Relaxed surfaces of Ba5Ge4S3 (P21/m)

Miller indices refer to the conventional cell with roughly a = 6.4 Å, b = 6.4 Å, c = 19.2 Å, beta = 99.6°. A slab's termination, or an adsorbate's site, needn't be the most stable one. Unless it was free, the lattice is the bulk crystal's, which may come from another functional.

A (001) slab (10 Ba, 8 Ge and 6 S atoms), relaxed in r2SCAN:
24
Lattice="6.5111 0 0 0 6.5328 0 0 0 31.7535" pbc="T T F"
Ba 1.555 1.633 8.145
Ge 0.093 4.9 8.319
Ge 4.412 3.647 8.518
Ge 4.412 6.152 8.518
Ge 5.34 4.9 10.556
Ba 2.13 4.9 11.023
Ba 5.155 1.633 11.14
S 1.858 1.633 11.187
S 2.024 4.9 14.25
Ba 1.949 1.633 14.296
S 5.196 1.633 14.345
Ba 5.272 4.9 14.272
S 5.276 4.9 17.408
S 1.937 1.633 17.504
Ba 5.2 1.633 17.482
Ba 2.012 4.9 17.457
S 2.102 4.9 20.566
Ba 5.317 4.9 20.614
Ba 1.831 1.633 20.731
Ge 5.132 1.633 21.198
Ge 6.06 0.381 23.235
Ge 6.06 2.885 23.235
Ge 3.868 1.633 23.434
Ba 2.406 4.9 23.609
